Relaxed structures from a DFT study of Cu at the coincidence interface of Mo(110) with TiN(001)

They can include metastable forms and reference structures, such as a clean host or a free molecule. Learned potentials proposed many of the starting structures, and made any amorphous part.

A periodic cell (CuMo70N40Ti40), relaxed in r2SCAN with the first 32 atoms held:
151
Lattice="8.1857 0 0 1.819 10.29 0 0 0 22.2019" pbc="T T T"
N 4.09 0.006 18.455
N 6.087 2.063 18.514
N 3.911 8.24 18.514
N 8.182 0.006 18.633
Ti 6.169 0.065 18.627
Ti 4.034 2.012 18.583
Ti 6.021 4.099 18.626
Ti 3.978 6.204 18.626
Ti 5.964 8.291 18.583
Ti 3.829 10.238 18.627
N 2.019 2.012 18.674
Ti 8.172 2.114 18.725
N 4.009 4.093 18.707
N 8.087 4.115 18.713
Ti 1.993 4.153 18.685
N 1.911 6.188 18.713
N 5.989 6.21 18.707
Ti 8.005 6.15 18.685
Ti 1.826 8.189 18.725
N 7.979 8.291 18.674
Mo 4.085 3.926 20.912
Mo 5.914 6.377 20.912
Mo 2.296 1.406 21.02
Mo 7.702 8.897 21.02
Mo 7.676 1.219 21.227
Mo 5.025 1.287 21.184
Mo 6.89 3.856 21.203
Mo 3.109 6.447 21.203
Mo 4.973 9.016 21.184
Mo 2.322 9.084 21.227
Mo 1.296 3.853 21.275
Mo 8.702 6.45 21.275
Mo 4.089 0.007 1.06
Mo 3.176 2.606 1.109
Mo 5.879 2.582 1.095
Mo 4.998 5.151 1.089
Mo 4.116 7.722 1.096
Mo 6.82 7.697 1.11
Mo 1.369 0.047 1.155
Mo 0.459 2.555 1.169
Mo 2.301 5.147 1.151
Mo 7.695 5.158 1.151
Mo 9.537 7.749 1.17
Mo 8.627 10.256 1.155
Mo 2.291 1.288 3.346
Mo 4.993 1.297 3.345
Mo 4.095 3.866 3.347
Mo 3.183 6.434 3.35
Mo 5.899 6.44 3.348
Mo 5 9.007 3.345
Mo 7.704 9.018 3.346
Mo 7.715 1.294 3.359
Mo 1.359 3.862 3.359
Mo 6.811 3.87 3.35
Mo 8.634 6.442 3.359
Mo 2.279 9.01 3.359
Mo 1.36 0.009 5.567
Mo 4.086 0.007 5.575
Mo 6.812 0.009 5.569
Mo 0.477 2.575 5.562
Mo 3.185 2.588 5.584
Mo 5.914 2.592 5.551
Mo 2.268 5.154 5.572
Mo 4.995 5.152 5.59
Mo 7.724 5.153 5.572
Mo 4.078 7.713 5.551
Mo 6.807 7.716 5.581
Mo 9.514 7.731 5.562
Mo 5.104 1.452 7.746
Mo 4.884 8.856 7.734
Mo 2.317 1.259 7.791
Mo 7.748 1.278 7.783
Mo 1.361 3.803 7.81
Mo 4.106 3.912 7.824
Mo 6.922 3.911 7.771
Mo 3.069 6.397 7.772
Mo 5.885 6.396 7.826
Mo 8.629 6.505 7.811
Mo 2.243 9.033 7.782
Mo 7.677 9.048 7.791
Cu 5.901 10.281 9.474
Mo 1.561 0.001 9.971
Mo 6.604 0.028 9.97
Mo 8.384 2.376 10.013
Mo 1.627 7.918 10.009
Mo 6.406 7.919 10.034
Mo 3.627 2.361 10.051
Mo 5.786 4.062 10.1
Mo 2.106 4.549 10.131
Mo 7.908 5.735 10.127
Mo 4.205 6.227 10.1
Ti 4.091 0.003 12.019
N 2.031 0 12.127
N 6.15 0.009 12.128
Ti 6.086 2.064 12.127
Ti 3.917 8.235 12.124
Ti 8.183 0.005 12.184
Ti 1.977 2.091 12.183
N 4.016 2.064 12.167
N 8.133 2.079 12.207
N 1.868 8.223 12.205
N 5.986 8.233 12.158
Ti 8.025 8.21 12.184
N 1.952 4.148 12.298
N 6.035 4.098 12.258
Ti 8.093 4.107 12.266
Ti 3.992 4.15 12.259
Ti 6.011 6.149 12.254
Ti 1.907 6.194 12.26
N 3.967 6.2 12.258
N 8.051 6.152 12.296
N 4.091 0.004 14.235
Ti 6.134 0.013 14.261
N 8.183 0.005 14.31
Ti 4.038 2.049 14.292
N 1.996 2.061 14.331
N 6.088 2.059 14.283
Ti 8.139 2.065 14.319
Ti 1.862 8.236 14.317
N 3.912 8.241 14.281
N 8.003 8.24 14.329
Ti 5.962 8.251 14.29
Ti 3.865 10.288 14.261
Ti 1.957 4.128 14.386
N 3.998 4.12 14.375
Ti 6.039 4.106 14.358
N 8.09 4.121 14.384
N 1.91 6.18 14.383
Ti 3.96 6.195 14.359
N 6.002 6.18 14.373
Ti 8.043 6.173 14.386
N 2.041 0.005 16.443
Ti 4.089 0.006 16.444
N 6.139 0.007 16.442
N 5.955 8.243 16.45
Ti 8.183 0.006 16.484
Ti 1.992 2.049 16.511
Ti 6.098 2.05 16.461
N 4.043 2.059 16.451
N 8.141 2.058 16.495
N 1.95 4.118 16.543
Ti 3.995 4.112 16.533
N 6.048 4.122 16.505
Ti 8.098 4.109 16.519
Ti 1.901 6.193 16.52
N 3.951 6.18 16.504
Ti 6.005 6.19 16.533
N 8.049 6.184 16.543
N 1.858 8.243 16.494
Ti 3.901 8.251 16.46
Ti 8.007 8.253 16.509

A periodic cell (CuMo70N40Ti40), relaxed in r2SCAN with the first 32 atoms held:
151
Lattice="8.1857 0 0 1.819 10.29 0 0 0 22.2019" pbc="T T T"
N 4.09 0.006 18.455
N 6.087 2.063 18.514
N 3.911 8.24 18.514
N 8.182 0.006 18.633
Ti 6.169 0.065 18.627
Ti 4.034 2.012 18.583
Ti 6.021 4.099 18.626
Ti 3.978 6.204 18.626
Ti 5.964 8.291 18.583
Ti 3.829 10.238 18.627
N 2.019 2.012 18.674
Ti 8.172 2.114 18.725
N 4.009 4.093 18.707
N 8.087 4.115 18.713
Ti 1.993 4.153 18.685
N 1.911 6.188 18.713
N 5.989 6.21 18.707
Ti 8.005 6.15 18.685
Ti 1.826 8.189 18.725
N 7.979 8.291 18.674
Mo 4.085 3.926 20.912
Mo 5.914 6.377 20.912
Mo 2.296 1.406 21.02
Mo 7.702 8.897 21.02
Mo 7.676 1.219 21.227
Mo 5.025 1.287 21.184
Mo 6.89 3.856 21.203
Mo 3.109 6.447 21.203
Mo 4.973 9.016 21.184
Mo 2.322 9.084 21.227
Mo 1.296 3.853 21.275
Mo 8.702 6.45 21.275
Mo 3.177 2.574 1.108
Mo 5.883 2.552 1.095
Mo 2.305 5.115 1.148
Mo 4.998 5.119 1.091
Mo 4.121 7.691 1.093
Mo 6.822 7.662 1.102
Mo 5.907 10.268 1.057
Mo 1.366 0.017 1.154
Mo 0.457 2.523 1.165
Mo 7.696 5.127 1.153
Mo 9.544 7.716 1.168
Mo 8.627 10.224 1.152
Mo 2.286 1.235 3.34
Mo 4.996 1.236 3.342
Mo 4.106 3.804 3.348
Mo 5.902 6.375 3.349
Mo 5.006 8.941 3.332
Mo 7.713 8.951 3.333
Mo 7.714 1.24 3.359
Mo 1.363 3.802 3.357
Mo 6.814 3.809 3.353
Mo 3.191 6.374 3.352
Mo 8.642 6.377 3.358
Mo 2.288 8.949 3.35
Mo 5.894 10.187 5.524
Mo 0.454 2.491 5.568
Mo 3.177 2.512 5.573
Mo 5.898 2.475 5.573
Mo 2.298 5.054 5.565
Mo 5.013 5.06 5.601
Mo 7.731 5.06 5.556
Mo 1.352 7.641 5.556
Mo 4.095 7.636 5.559
Mo 6.813 7.626 5.578
Mo 3.174 10.206 5.552
Mo 8.647 10.186 5.553
Mo 4.909 1.05 7.634
Mo 3.143 6.288 7.745
Mo 8.708 6.375 7.747
Mo 2.264 1.183 7.773
Mo 7.725 1.167 7.783
Mo 1.384 3.731 7.808
Mo 4.163 3.75 7.843
Mo 6.92 3.831 7.789
Mo 5.931 6.333 7.836
Mo 4.928 8.834 7.824
Mo 2.269 8.937 7.782
Mo 7.693 8.876 7.798
Cu 5.941 2.147 9.5
Mo 3.428 2.288 9.966
Mo 8.443 2.414 9.99
Mo 3.623 10.126 9.962
Mo 8.42 10.085 9.974
Mo 2.151 4.597 10.091
Mo 7.846 5.975 10.132
Mo 4.113 6.476 10.123
Mo 1.687 7.908 10.053
Mo 6.166 8.284 10.07
Mo 5.821 4.475 10.184
Ti 4.081 0.06 12.046
Ti 8.188 0.049 12.138
N 6.144 0.059 12.131
N 4.007 2.119 12.118
Ti 6.071 2.119 12.061
N 2.029 0.056 12.175
Ti 1.97 2.119 12.188
N 8.127 2.127 12.163
Ti 3.968 4.204 12.225
Ti 8.088 4.171 12.195
N 1.855 8.267 12.241
Ti 3.899 8.31 12.2
N 5.959 8.31 12.227
Ti 7.995 8.26 12.19
N 1.938 4.201 12.271
N 6.016 4.176 12.266
Ti 1.893 6.236 12.296
N 8.03 6.217 12.293
N 3.943 6.263 12.291
Ti 5.991 6.266 12.297
N 4.084 0.051 14.235
Ti 2.034 0.042 14.295
N 8.171 0.048 14.297
Ti 6.131 0.055 14.27
N 1.991 2.101 14.33
Ti 4.035 2.093 14.284
N 6.082 2.098 14.268
Ti 8.124 2.103 14.277
Ti 6.032 4.143 14.339
Ti 1.847 8.279 14.344
N 3.901 8.28 14.324
Ti 5.953 8.298 14.321
N 7.995 8.281 14.342
Ti 1.946 4.16 14.373
N 3.988 4.158 14.361
N 8.081 4.158 14.361
N 1.898 6.218 14.392
Ti 3.949 6.228 14.375
N 5.992 6.216 14.392
Ti 8.033 6.211 14.383
Ti 4.088 0.029 16.441
N 6.135 0.027 16.444
N 4.041 2.078 16.447
N 2.036 0.027 16.454
Ti 8.176 0.031 16.489
Ti 1.985 2.073 16.503
Ti 6.097 2.071 16.464
N 8.136 2.078 16.48
N 1.946 4.137 16.537
Ti 3.992 4.126 16.535
N 6.044 4.138 16.499
Ti 8.093 4.124 16.523
Ti 1.894 6.207 16.52
N 3.946 6.195 16.513
Ti 6.003 6.201 16.535
N 8.045 6.201 16.541
N 1.853 8.264 16.506
Ti 3.894 8.272 16.466
N 5.952 8.261 16.463
Ti 8.006 8.271 16.52

A periodic cell (CuMo70N40Ti40), relaxed in r2SCAN with the first 32 atoms held:
151
Lattice="8.1857 0 0 1.819 10.29 0 0 0 22.2019" pbc="T T T"
N 4.09 0.006 18.455
N 6.087 2.063 18.514
N 3.911 8.24 18.514
N 8.182 0.006 18.633
Ti 6.169 0.065 18.627
Ti 4.034 2.012 18.583
Ti 6.021 4.099 18.626
Ti 3.978 6.204 18.626
Ti 5.964 8.291 18.583
Ti 3.829 10.238 18.627
N 2.019 2.012 18.674
Ti 8.172 2.114 18.725
N 4.009 4.093 18.707
N 8.087 4.115 18.713
Ti 1.993 4.153 18.685
N 1.911 6.188 18.713
N 5.989 6.21 18.707
Ti 8.005 6.15 18.685
Ti 1.826 8.189 18.725
N 7.979 8.291 18.674
Mo 4.085 3.926 20.912
Mo 5.914 6.377 20.912
Mo 2.296 1.406 21.02
Mo 7.702 8.897 21.02
Mo 7.676 1.219 21.227
Mo 5.025 1.287 21.184
Mo 6.89 3.856 21.203
Mo 3.109 6.447 21.203
Mo 4.973 9.016 21.184
Mo 2.322 9.084 21.227
Mo 1.296 3.853 21.275
Mo 8.702 6.45 21.275
Mo 4.065 0.005 1.056
Mo 3.149 2.6 1.104
Mo 5.854 2.578 1.09
Mo 2.277 5.142 1.146
Mo 4.973 5.146 1.085
Mo 7.671 5.157 1.141
Mo 4.093 7.721 1.093
Mo 6.796 7.696 1.102
Mo 8.603 10.254 1.149
Mo 1.344 0.045 1.152
Mo 8.616 2.551 1.165
Mo 9.515 7.749 1.162
Mo 2.233 1.288 3.342
Mo 4.936 1.295 3.336
Mo 7.662 1.288 3.346
Mo 1.31 3.857 3.349
Mo 4.043 3.862 3.332
Mo 6.758 3.862 3.342
Mo 3.139 6.429 3.341
Mo 5.851 6.429 3.333
Mo 8.587 6.432 3.345
Mo 4.955 9 3.336
Mo 7.656 9.005 3.335
Mo 2.232 9.005 3.351
Mo 6.715 0.001 5.548
Mo 5.813 2.576 5.52
Mo 8.565 2.577 5.546
Mo 7.65 5.147 5.546
Mo 4.036 7.696 5.533
Mo 9.471 7.706 5.531
Mo 5.817 10.282 5.55
Mo 1.282 0.011 5.551
Mo 3.097 2.581 5.583
Mo 2.21 5.136 5.559
Mo 4.924 5.138 5.575
Mo 6.747 7.7 5.574
Mo 7.554 1.328 7.702
Mo 6.779 3.884 7.734
Mo 4.873 8.905 7.73
Mo 2.158 8.962 7.653
Mo 2.141 1.311 7.811
Mo 4.847 1.277 7.789
Mo 1.237 3.853 7.782
Mo 4.034 3.877 7.832
Mo 3.065 6.39 7.78
Mo 5.83 6.392 7.831
Mo 8.579 6.462 7.775
Mo 7.603 8.998 7.781
Cu 0.395 0.057 9.624
Mo 1.69 7.747 9.924
Mo 6.078 0.196 9.983
Mo 8.222 2.563 9.976
Mo 5.811 4.039 10.133
Mo 2.204 4.386 10.094
Mo 7.829 5.772 10.09
Mo 4.234 6.208 10.105
Mo 6.269 8.156 10.08
Mo 4.594 10.274 10.07
Mo 3.965 2.163 10.178
Ti 0.074 0.006 12.06
N 1.922 8.229 12.133
Ti 3.964 8.234 12.147
Ti 8.079 8.214 12.132
N 2.139 0.002 12.162
N 6.228 0.006 12.177
Ti 2.036 2.088 12.167
Ti 6.153 2.067 12.178
N 8.199 2.079 12.151
Ti 8.141 4.116 12.239
Ti 1.937 6.187 12.2
Ti 6.05 6.159 12.248
N 6.044 8.224 12.237
Ti 6.032 10.286 12.227
N 4.09 2.081 12.281
N 1.993 4.144 12.277
N 6.075 4.109 12.294
Ti 4.023 4.153 12.283
N 4 6.202 12.263
N 8.082 6.156 12.271
N 0.045 0.004 14.284
Ti 2.081 0.001 14.287
N 4.132 0.005 14.309
Ti 6.198 0.006 14.303
N 2.035 2.066 14.328
Ti 4.078 2.065 14.334
N 6.137 2.06 14.312
Ti 8.184 2.056 14.302
Ti 1.895 8.244 14.296
N 3.947 8.242 14.283
Ti 6.005 8.235 14.327
N 8.046 8.237 14.324
Ti 1.987 4.13 14.378
N 4.029 4.129 14.392
Ti 6.075 4.112 14.378
N 8.126 4.119 14.372
N 1.94 6.186 14.357
Ti 3.99 6.198 14.358
N 6.036 6.178 14.379
Ti 8.077 6.177 14.38
Ti 4.109 0.005 16.442
Ti 0.018 0.004 16.493
N 2.058 0.007 16.454
N 6.162 0.004 16.457
Ti 2.004 2.052 16.512
N 4.062 2.064 16.471
Ti 6.126 2.053 16.467
N 8.161 2.058 16.49
N 1.967 4.12 16.539
Ti 4.009 4.118 16.54
N 6.067 4.123 16.513
Ti 8.119 4.111 16.518
Ti 1.917 6.196 16.515
N 3.968 6.182 16.506
Ti 6.024 6.187 16.542
N 8.067 6.184 16.538
N 1.877 8.245 16.485
N 5.976 8.238 16.465
Ti 8.035 8.247 16.517
Ti 3.913 8.251 16.455

A periodic cell (CuMo69N40Ti40), relaxed in r2SCAN with the first 32 atoms held:
150
Lattice="8.1857 0 0 1.819 10.29 0 0 0 22.2019" pbc="T T T"
N 4.09 0.006 18.455
N 6.087 2.063 18.514
N 3.911 8.24 18.514
N 8.182 0.006 18.633
Ti 6.169 0.065 18.627
Ti 4.034 2.012 18.583
Ti 6.021 4.099 18.626
Ti 3.978 6.204 18.626
Ti 5.964 8.291 18.583
Ti 3.829 10.238 18.627
N 2.019 2.012 18.674
Ti 8.172 2.114 18.725
N 4.009 4.093 18.707
N 8.087 4.115 18.713
Ti 1.993 4.153 18.685
N 1.911 6.188 18.713
N 5.989 6.21 18.707
Ti 8.005 6.15 18.685
Ti 1.826 8.189 18.725
N 7.979 8.291 18.674
Mo 4.085 3.926 20.912
Mo 5.914 6.377 20.912
Mo 2.296 1.406 21.02
Mo 7.702 8.897 21.02
Mo 7.676 1.219 21.227
Mo 5.025 1.287 21.184
Mo 6.89 3.856 21.203
Mo 3.109 6.447 21.203
Mo 4.973 9.016 21.184
Mo 2.322 9.084 21.227
Mo 1.296 3.853 21.275
Mo 8.702 6.45 21.275
Mo 4.097 0.006 1.073
Mo 3.182 2.605 1.12
Mo 5.885 2.581 1.107
Mo 5.005 5.152 1.102
Mo 4.123 7.725 1.106
Mo 6.825 7.699 1.122
Mo 1.374 0.045 1.169
Mo 0.465 2.556 1.18
Mo 2.31 5.149 1.157
Mo 7.701 5.159 1.159
Mo 9.544 7.75 1.183
Mo 8.635 10.257 1.166
Mo 2.303 1.287 3.364
Mo 5.005 1.296 3.366
Mo 7.726 1.295 3.379
Mo 1.367 3.863 3.377
Mo 4.108 3.866 3.363
Mo 6.816 3.87 3.366
Mo 3.2 6.437 3.37
Mo 5.909 6.446 3.37
Mo 8.647 6.446 3.374
Mo 2.295 9.01 3.383
Mo 5.016 9.009 3.375
Mo 7.719 9.015 3.371
Mo 1.383 0.012 5.601
Mo 6.822 0.007 5.601
Mo 0.473 2.578 5.572
Mo 3.204 2.588 5.607
Mo 5.917 2.58 5.585
Mo 2.298 5.157 5.579
Mo 5.013 5.161 5.613
Mo 7.729 5.157 5.588
Mo 4.126 7.737 5.612
Mo 6.831 7.722 5.631
Mo 9.548 7.73 5.591
Mo 5.927 10.286 5.614
Mo 2.308 1.295 7.794
Mo 7.741 1.269 7.812
Mo 1.359 3.826 7.8
Mo 4.112 3.891 7.847
Mo 6.907 3.896 7.772
Mo 3.132 6.421 7.783
Mo 8.697 6.459 7.796
Mo 2.281 9.04 7.805
Mo 5.055 1.352 7.858
Mo 5.914 6.426 7.902
Mo 4.978 9.004 7.887
Mo 7.723 8.965 7.87
Mo 6.446 0.165 9.92
Mo 3.723 2.046 10.03
Mo 8.356 2.437 9.996
Mo 1.751 7.86 10.01
Mo 3.507 10.241 9.966
Mo 5.758 4.052 10.087
Mo 2.18 4.516 10.099
Mo 7.832 5.801 10.06
Mo 4.225 6.202 10.094
Cu 6.112 8.206 10.105
Ti 5.901 10.288 12.04
N 6.132 0 12.115
Ti 8.163 0.004 12.105
Ti 1.987 2.087 12.131
Ti 6.078 2.056 12.119
Ti 7.977 8.227 12.112
N 3.835 10.286 12.135
N 4.019 2.049 12.195
N 8.134 2.082 12.186
Ti 3.987 4.127 12.213
N 6.029 4.1 12.248
Ti 8.085 4.125 12.193
Ti 1.891 6.195 12.208
Ti 5.999 6.181 12.218
N 8.025 6.173 12.231
N 1.843 8.231 12.185
Ti 3.912 8.237 12.154
N 5.956 8.244 12.172
N 1.95 4.146 12.264
N 3.954 6.195 12.258
N 4.083 0.005 14.224
Ti 2.035 0.003 14.253
Ti 6.13 0.006 14.253
N 8.175 0.006 14.277
Ti 4.032 2.047 14.292
N 1.988 2.062 14.31
N 6.084 2.057 14.274
Ti 8.134 2.065 14.299
Ti 6.033 4.107 14.336
N 8.083 4.124 14.349
Ti 3.954 6.192 14.342
Ti 8.032 6.183 14.341
Ti 1.848 8.241 14.288
N 3.897 8.243 14.281
Ti 5.951 8.247 14.322
N 7.997 8.24 14.295
Ti 1.951 4.125 14.353
N 3.991 4.12 14.356
N 1.9 6.182 14.353
N 5.994 6.179 14.35
N 2.035 0.008 16.439
Ti 4.085 0.007 16.436
N 6.137 0.006 16.434
N 4.039 2.061 16.447
Ti 3.894 8.25 16.449
Ti 8.179 0.007 16.481
Ti 1.984 2.055 16.504
Ti 6.097 2.051 16.453
N 8.137 2.058 16.48
N 1.946 4.12 16.526
Ti 3.989 4.114 16.532
N 6.045 4.122 16.494
Ti 8.095 4.11 16.509
Ti 1.894 6.191 16.508
N 3.947 6.179 16.496
Ti 6.004 6.187 16.525
N 8.045 6.184 16.521
N 1.853 8.244 16.479
N 5.953 8.242 16.453
Ti 8.008 8.25 16.505

A periodic cell (CuMo69N40Ti40), relaxed in r2SCAN with the first 32 atoms held:
150
Lattice="8.1857 0 0 1.819 10.29 0 0 0 22.2019" pbc="T T T"
N 4.09 0.006 18.455
N 6.087 2.063 18.514
N 3.911 8.24 18.514
N 8.182 0.006 18.633
Ti 6.169 0.065 18.627
Ti 4.034 2.012 18.583
Ti 6.021 4.099 18.626
Ti 3.978 6.204 18.626
Ti 5.964 8.291 18.583
Ti 3.829 10.238 18.627
N 2.019 2.012 18.674
Ti 8.172 2.114 18.725
N 4.009 4.093 18.707
N 8.087 4.115 18.713
Ti 1.993 4.153 18.685
N 1.911 6.188 18.713
N 5.989 6.21 18.707
Ti 8.005 6.15 18.685
Ti 1.826 8.189 18.725
N 7.979 8.291 18.674
Mo 4.085 3.926 20.912
Mo 5.914 6.377 20.912
Mo 2.296 1.406 21.02
Mo 7.702 8.897 21.02
Mo 7.676 1.219 21.227
Mo 5.025 1.287 21.184
Mo 6.89 3.856 21.203
Mo 3.109 6.447 21.203
Mo 4.973 9.016 21.184
Mo 2.322 9.084 21.227
Mo 1.296 3.853 21.275
Mo 8.702 6.45 21.275
Mo 3.181 2.592 1.121
Mo 5.886 2.569 1.108
Mo 5.004 5.139 1.104
Mo 4.122 7.715 1.103
Mo 6.824 7.688 1.118
Mo 5.913 10.288 1.075
Mo 1.371 0.036 1.169
Mo 0.462 2.542 1.18
Mo 2.308 5.134 1.157
Mo 7.7 5.146 1.159
Mo 9.543 7.739 1.179
Mo 8.632 10.246 1.167
Mo 2.296 1.27 3.367
Mo 5.004 1.276 3.372
Mo 7.722 1.275 3.389
Mo 1.372 3.842 3.375
Mo 4.111 3.842 3.368
Mo 6.822 3.844 3.371
Mo 3.194 6.417 3.367
Mo 5.909 6.419 3.36
Mo 8.643 6.423 3.371
Mo 2.288 8.994 3.38
Mo 5.014 8.989 3.365
Mo 7.719 9.001 3.368
Mo 0.471 2.543 5.587
Mo 5.914 2.538 5.617
Mo 3.206 2.553 5.621
Mo 2.286 5.124 5.575
Mo 5.015 5.124 5.604
Mo 7.733 5.121 5.587
Mo 1.361 7.703 5.582
Mo 4.11 7.696 5.577
Mo 6.824 7.691 5.6
Mo 3.198 10.269 5.601
Mo 5.929 10.276 5.6
Mo 8.638 10.264 5.624
Mo 2.3 1.258 7.8
Mo 1.364 3.796 7.814
Mo 6.909 3.842 7.796
Mo 4.115 3.867 7.835
Mo 3.126 6.397 7.769
Mo 5.926 6.377 7.842
Mo 8.682 6.446 7.801
Mo 4.991 8.923 7.835
Mo 2.307 8.997 7.803
Mo 7.737 8.971 7.827
Mo 7.748 1.214 7.855
Mo 5.026 1.307 7.926
Mo 3.647 2.126 10.03
Mo 8.391 2.478 9.959
Mo 1.669 7.848 9.989
Mo 6.234 8.269 10.029
Mo 3.697 10.135 9.973
Cu 6.243 0.109 10.06
Mo 5.739 4.078 10.094
Mo 2.172 4.566 10.078
Mo 7.772 5.858 10.098
Mo 4.274 6.317 10.068
Ti 4.077 0.018 12.083
N 6.135 0.029 12.14
Ti 8.157 0.026 12.084
Ti 1.971 2.093 12.132
Ti 6.08 2.065 12.118
N 8.125 2.085 12.128
Ti 7.994 8.241 12.136
Ti 3.898 8.262 12.138
N 2.014 0.019 12.169
N 4.012 2.065 12.166
N 6.024 4.115 12.248
Ti 8.085 4.132 12.19
Ti 3.98 4.159 12.209
Ti 1.888 6.21 12.189
Ti 5.995 6.194 12.207
N 1.837 8.249 12.162
N 5.96 8.264 12.207
N 1.946 4.162 12.255
N 3.952 6.221 12.252
N 8.027 6.18 12.268
N 4.08 0.018 14.238
Ti 2.028 0.014 14.269
Ti 6.131 0.019 14.31
N 8.175 0.019 14.26
N 1.987 2.074 14.307
Ti 4.035 2.063 14.273
N 6.083 2.072 14.265
Ti 8.129 2.073 14.272
Ti 6.029 4.12 14.334
N 8.082 4.131 14.344
Ti 3.949 6.204 14.346
N 7.994 8.25 14.31
Ti 1.845 8.258 14.28
N 3.898 8.254 14.284
Ti 5.953 8.265 14.295
Ti 1.95 4.138 14.356
N 3.989 4.132 14.351
N 1.898 6.194 14.35
N 5.992 6.191 14.356
Ti 8.033 6.186 14.357
N 2.035 0.013 16.442
Ti 4.086 0.014 16.433
N 6.137 0.012 16.45
N 4.037 2.068 16.446
Ti 6.098 2.059 16.45
Ti 8.179 0.014 16.479
Ti 1.982 2.061 16.503
N 8.137 2.064 16.473
N 1.945 4.125 16.524
Ti 3.989 4.121 16.523
N 6.044 4.128 16.492
Ti 8.095 4.114 16.502
Ti 1.894 6.195 16.512
N 3.946 6.186 16.496
Ti 6.003 6.192 16.533
N 8.045 6.188 16.528
N 1.854 8.25 16.477
N 5.951 8.246 16.45
Ti 3.891 8.254 16.454
Ti 8.009 8.255 16.503

A periodic cell (CuMo69N40Ti40), relaxed in r2SCAN with the first 32 atoms held:
150
Lattice="8.1857 0 0 1.819 10.29 0 0 0 22.2019" pbc="T T T"
N 4.09 0.006 18.455
N 6.087 2.063 18.514
N 3.911 8.24 18.514
N 8.182 0.006 18.633
Ti 6.169 0.065 18.627
Ti 4.034 2.012 18.583
Ti 6.021 4.099 18.626
Ti 3.978 6.204 18.626
Ti 5.964 8.291 18.583
Ti 3.829 10.238 18.627
N 2.019 2.012 18.674
Ti 8.172 2.114 18.725
N 4.009 4.093 18.707
N 8.087 4.115 18.713
Ti 1.993 4.153 18.685
N 1.911 6.188 18.713
N 5.989 6.21 18.707
Ti 8.005 6.15 18.685
Ti 1.826 8.189 18.725
N 7.979 8.291 18.674
Mo 4.085 3.926 20.912
Mo 5.914 6.377 20.912
Mo 2.296 1.406 21.02
Mo 7.702 8.897 21.02
Mo 7.676 1.219 21.227
Mo 5.025 1.287 21.184
Mo 6.89 3.856 21.203
Mo 3.109 6.447 21.203
Mo 4.973 9.016 21.184
Mo 2.322 9.084 21.227
Mo 1.296 3.853 21.275
Mo 8.702 6.45 21.275
Mo 4.092 0.001 1.072
Mo 3.179 2.601 1.117
Mo 5.882 2.576 1.106
Mo 5.003 5.147 1.104
Mo 4.12 7.717 1.103
Mo 6.824 7.692 1.119
Mo 1.372 0.041 1.167
Mo 0.46 2.55 1.179
Mo 2.305 5.142 1.159
Mo 7.697 5.153 1.158
Mo 9.543 7.744 1.178
Mo 8.63 10.251 1.162
Mo 2.292 1.278 3.363
Mo 4.999 1.284 3.364
Mo 7.717 1.284 3.379
Mo 1.363 3.852 3.373
Mo 4.103 3.855 3.368
Mo 6.813 3.86 3.375
Mo 3.191 6.428 3.372
Mo 5.906 6.43 3.368
Mo 8.638 6.431 3.381
Mo 2.285 8.998 3.376
Mo 5.009 8.996 3.365
Mo 7.716 9.002 3.366
Mo 0.463 2.557 5.58
Mo 3.194 2.572 5.603
Mo 5.909 2.567 5.593
Mo 2.277 5.137 5.58
Mo 5.008 5.141 5.624
Mo 7.726 5.138 5.605
Mo 4.102 7.706 5.592
Mo 6.809 7.701 5.622
Mo 9.534 7.712 5.591
Mo 3.192 10.279 5.592
Mo 5.92 10.278 5.579
Mo 8.636 10.275 5.601
Mo 7.739 1.238 7.803
Mo 2.296 1.271 7.791
Mo 1.353 3.794 7.796
Mo 6.892 3.836 7.821
Mo 4.091 3.884 7.828
Mo 3.078 6.398 7.767
Mo 8.65 6.429 7.83
Mo 2.268 9.01 7.827
Mo 7.712 8.977 7.804
Mo 5.037 1.315 7.855
Mo 5.923 6.396 7.904
Mo 4.965 8.964 7.859
Mo 6.397 0.143 9.957
Mo 3.736 2.054 10.019
Mo 8.363 2.415 9.992
Mo 1.632 7.861 9.987
Mo 6.262 8.22 9.997
Mo 3.593 10.142 9.958
Mo 5.664 4.062 10.07
Mo 2.191 4.534 10.073
Cu 7.821 5.846 10.131
Mo 4.199 6.296 10.086
Ti 4.094 0.007 12.021
Ti 8.178 0.013 12.086
Ti 1.991 2.093 12.12
Ti 6.091 2.078 12.101
Ti 3.909 8.251 12.124
N 2.029 0.012 12.159
N 6.146 0.025 12.159
N 4.025 2.058 12.197
N 8.144 2.096 12.18
Ti 3.988 4.146 12.183
N 6.035 4.119 12.223
N 1.954 4.157 12.244
Ti 8.089 4.156 12.185
Ti 1.885 6.203 12.201
Ti 6.033 6.17 12.214
N 1.85 8.24 12.188
Ti 8.005 8.233 12.162
N 5.973 8.252 12.185
N 3.966 6.213 12.254
N 8.035 6.18 12.295
N 4.088 0.012 14.233
Ti 2.038 0.008 14.262
Ti 6.137 0.022 14.268
N 8.18 0.015 14.273
N 1.992 2.071 14.305
Ti 4.036 2.055 14.287
N 6.089 2.07 14.269
Ti 8.14 2.071 14.291
Ti 1.953 4.134 14.34
N 3.995 4.128 14.342
Ti 6.037 4.119 14.325
N 8.088 4.124 14.336
Ti 3.954 6.199 14.339
Ti 1.856 8.248 14.305
N 3.907 8.248 14.28
N 8 8.249 14.317
Ti 5.956 8.255 14.289
N 1.906 6.189 14.354
N 5.996 6.188 14.351
Ti 8.041 6.185 14.4
N 2.039 0.011 16.439
Ti 4.087 0.013 16.44
N 6.138 0.012 16.439
N 4.042 2.065 16.445
N 5.953 8.246 16.448
Ti 8.182 0.012 16.483
Ti 1.987 2.057 16.504
Ti 6.098 2.058 16.454
N 8.139 2.062 16.477
N 1.948 4.121 16.521
Ti 3.991 4.117 16.531
N 6.046 4.125 16.49
Ti 8.098 4.111 16.506
Ti 1.899 6.193 16.509
N 3.949 6.183 16.495
Ti 6.001 6.189 16.526
N 8.047 6.186 16.543
N 1.857 8.248 16.485
Ti 3.897 8.254 16.454
Ti 8.01 8.253 16.498
